Relaxed surfaces of B2SSe (R3m)

Miller indices refer to the conventional cell with roughly a = 3.1 Å, c = 21.9 Å. A slab's termination, or an adsorbate's site, needn't be the most stable one. Unless it was free, the lattice is the bulk crystal's, which may come from another functional.

A (0001) slab (4 B, 2 S and 2 Se atoms), relaxed in r2SCAN with the first 4 atoms held:
8
Lattice="3.1622 0 0 -1.5811 2.7385 0 0 0 24.6263" pbc="T T F"
B 0 1.826 9.456
Se 1.581 0.913 10.394
S 0 1.826 14.232
B 1.581 0.913 15.049
S 0 0 6.953
B 0 1.826 7.767
B 1.581 0.913 16.738
Se 0 0 17.674

A (11-20) slab (14 B, 7 S and 7 Se atoms), relaxed in r2SCAN:
28
Lattice="5.4771 0 0 1.8257 7.282 0 0 0 23.3866" pbc="T T F"
Se 1.871 1.575 6.613
S 5.511 5.559 7.087
B 0.251 0.697 7.167
B 7.066 6.425 7.38
B 2.707 0.864 8.42
Se 4.545 1.831 8.385
S 2.764 5.6 8.632
B 4.58 6.462 8.556
Se 1.821 1.883 10.033
B 5.476 0.946 10.094
S 5.459 5.727 10.169
B 1.796 6.527 10.16
B 2.712 0.98 11.693
Se 4.556 1.904 11.693
S 2.726 5.737 11.693
B 4.561 6.572 11.693
S 5.459 5.727 13.218
B 1.796 6.527 13.227
B 5.476 0.946 13.293
Se 1.821 1.883 13.353
S 2.764 5.6 14.754
B 4.58 6.462 14.83
B 2.707 0.864 14.966
Se 4.545 1.831 15.002
B 7.066 6.425 16.007
B 0.251 0.697 16.22
S 5.511 5.559 16.3
Se 1.871 1.575 16.773

A (0 1 -1 14) slab (16 B, 8 S and 8 Se atoms), relaxed in r2SCAN with the first 12 atoms held:
32
Lattice="3.1622 0 0 0 14.7089 0 0 0 27.2869" pbc="T T F"
Se 1.581 0.533 12.202
B 0 9.975 12.179
B 1.581 13.191 12.29
S 0 7.985 12.373
B 1.581 7.596 13.535
B 0 10.811 13.646
Se 0 12.862 13.558
S 1.581 5.605 13.729
B 0 5.216 14.891
Se 1.581 10.483 14.914
B 1.581 8.432 15.002
S 0 3.226 15.085
S 0 3.665 6.534
B 1.581 3.153 7.415
S 1.581 0.325 8.433
B 1.581 2.252 8.843
B 0 14.515 9.525
S 0 12.595 9.681
Se 0 2.672 10.107
B 0 0.766 10.915
B 1.581 12.287 10.85
S 1.581 10.328 11.038
B 1.581 2.874 16.198
Se 0 8.079 16.282
B 0 6.012 16.393
S 1.581 0.979 16.616
B 1.581 3.611 17.708
Se 1.581 5.66 17.69
B 0 0.982 17.79
Se 0 2.878 18.814
B 0 14.471 18.943
Se 1.581 13.664 19.767

A (1 0 -1 10) slab (14 B, 7 S and 7 Se atoms), relaxed in r2SCAN with the first 12 atoms held:
28
Lattice="3.1622 0 0 0 11.6772 0 0 0 25.7007" pbc="T T F"
Se 0 2.812 10.366
B 1.581 1.513 10.53
B 1.581 0.46 11.85
S 0 10.914 11.92
Se 1.581 4.953 12.073
B 0 3.654 12.238
S 1.581 1.377 13.627
B 0 2.6 13.558
Se 0 7.093 13.781
B 1.581 5.794 13.946
S 0 3.518 15.335
B 1.581 4.741 15.266
Se 0 9.591 7.327
S 0 5.898 7.687
B 1.581 6.907 7.847
B 1.581 8.563 8.17
Se 1.581 0.629 8.594
B 0 11.03 8.823
S 1.581 8.865 10.117
B 0 10.072 10.203
B 0 7.837 15.699
Se 1.581 9.139 15.961
B 0 6.712 16.96
S 1.581 5.529 17.054
B 1.581 8.908 18.1
S 0 7.822 18.546
B 1.581 10.443 18.78
Se 0 11.519 19.193
